Monoclinic CsRbAu2Te2Se4 from first principles

This crystal was built from CsAuTeSe2 (C2/c; itself a constructed crystal) by replacing 50% of the Cs by Rb in an ordered pattern.

r2SCAN: meta-GGA DFT (our DFT code), gave the structure
HSE06: hybrid DFT (our DFT code), at the r2SCAN geometry
PBEsol: plane-wave DFT (our DFT code), relaxed for itself

Computing times, on virtual CPUs of a shared AMD EPYC server
Method | k-points | One run
r2SCAN (our DFT code) | 5×5×4 | 3.2 min on 1 CPU
PBEsol (our DFT code) | 5×5×4 | 2 min on 1 CPU
OFR2 (VASP) | 5×5×4 | not given
r2SCAN+D3(BJ)-ATM (our DFT code) | 5×5×4 | 3 min on 2 CPUs
HSE06 (our DFT code) | 3×3×2 | 57 s on 2 CPUs
DD-r2SCANH (VASP) | 3×3×2 | not given
One run is the wall time to compute the 10-atom cell from scratch, at fixed geometry with those k-points, plus any analysis of its bands, orbitals and charges, which differs between methods. One run of DD-r2SCANH (VASP) leaves out the run for its permittivity.

Spin-orbit coupling is left out of the properties listed below, though the crystal holds Te.

The crystal is monoclinic (C2). Its primitive cell in fractional coordinates:
a, b, c = 7.326, 7.326, 7.898 Å; α, β, γ = 96.28°, 96.28°, 123.75°
Se 0.8142 0.6602 0.0677
Se 0.1858 0.3452 0.9363
Se 0.3398 0.1858 0.4323
Se 0.6548 0.8142 0.5637
Te 0.2006 0.7994 0.25
Te 0.8001 0.1999 0.75
Rb 0.85 0.15 0.25
Cs 0.1531 0.8469 0.75
Au 0.5697 0.4303 0.25
Au 0.4319 0.5681 0.75

At 0 K, r2SCAN finds a vibration that is very soft or unstable. Its r2SCAN energy of mixing from CsAuTeSe2 and RbAuTeSe2 in the C2/c structure is +3 meV/atom.

Property | r2SCAN | HSE06 | PBEsol
Band gap (eV) | 1.32 | 1.76 | 0.55
Formation energy (eV/atom) | −0.564 | n/a | −0.438
Volume per atom (Å³) | 34.28 | n/a | 31.05
Bulk modulus (GPa) | n/a | n/a | 18
Harmonic-mean electron mass (m_e) | 0.422 | n/a | 0.265

In r2SCAN the gap is indirect; the valence edge is mainly Se p and Te p. Local-orbital PBEsol+D3(BJ) in the program SIESTA disagrees on the volume per atom, giving 28.63 Å³.